Crystal record: HfMoGaC (P-3m1)

HfMoGaC was derived from HfTaGaC (P-3m1; itself a constructed crystal) by replacing Ta by Mo.

Method
r2SCAN: meta-GGA DFT (our DFT code), gave the structure
PBEsol: plane-wave DFT (our DFT code), relaxed for itself

Computing times, on virtual CPUs of a shared AMD EPYC server
Method | k-points | One run
r2SCAN (our DFT code) | 14×14×3 | 70 s on 1 CPU
PBEsol (our DFT code) | 14×14×3 | 47 s on 1 CPU
MS1 (VASP) | 14×14×3 | not given
revTPSS (VASP) | 14×14×3 | not given
HSE06 (our DFT code) | 11×11×3 | 42 s on 8 CPUs
PBEsol+DMFT (w2dynamics) | 14×14×4 | not given
One run is the wall time to compute the 8-atom cell from scratch, at fixed geometry with those k-points, plus any analysis of its bands, orbitals and charges, which differs between methods. DMFT's k-points and times are for primitive cells, which can have fewer atoms, and one run covers its bands and all the iterations of its loop.

The formation energy's elemental references include diamond-cubic C. The resistivity is only the part that phonons cause in a perfect, ordered crystal, by the Boltzmann equation with harmonic phonons and no thermal expansion. In tests, half of 74 compounds measured 1.1 to 2 times r2SCAN's value, or 1.2 to 2.1 times PBEsol's, in part from their defects. A quarter measured more, carbides often several times as much, and a few about a third less than was computed. Spin-orbit coupling is left out, and can matter with Hf: in tests with Ta, W, Re, Ir and Pt, leaving it out put the resistivity 4 to 36% low. The mean over directions is the inverse of the mean conductivity, and is near a polycrystal's value.

Structure
The crystal is trigonal (P-3m1). Its primitive cell in POSCAR format:
HfMoGaC
1.0
3.1863 0 0
-1.5931 2.7594 0
0 0 13.3209
C Ga Hf Mo
2 2 2 2
Direct
0 0 0
0 0 0.5
0.3333 0.6667 0.7357
0.6667 0.3333 0.2643
0.3333 0.6667 0.0959
0.6667 0.3333 0.9041
0.3333 0.6667 0.4179
0.6667 0.3333 0.5821

Properties
Property | Method and value
Formation energy (eV/atom) | r2SCAN gives −0.516, PBEsol gives −0.506
Volume per atom (Å³) | r2SCAN gives 14.64, PBEsol gives 14.37
Resistivity from phonons at 300 K (mean over directions), in μΩ cm | r2SCAN gives 38.2, PBEsol gives 32.3
Bulk modulus (GPa) | PBEsol gives 177

It has no band gap in r2SCAN, and the states at the Fermi level are mainly Mo d and Hf d. It has none in HSE06 either. Dynamical mean-field theory (PBEsol+DMFT in w2dynamics; U = 3.2 eV and J = 0.53 eV on Mo d) describes the paramagnet at 600 K. Such results depend on U and J. The paramagnet is a Fermi liquid. It has a mass enhancement of 1.1 and no large unscreened d moment.

Stability
At 0 K, r2SCAN finds no imaginary vibration in a supercell of 400 atoms.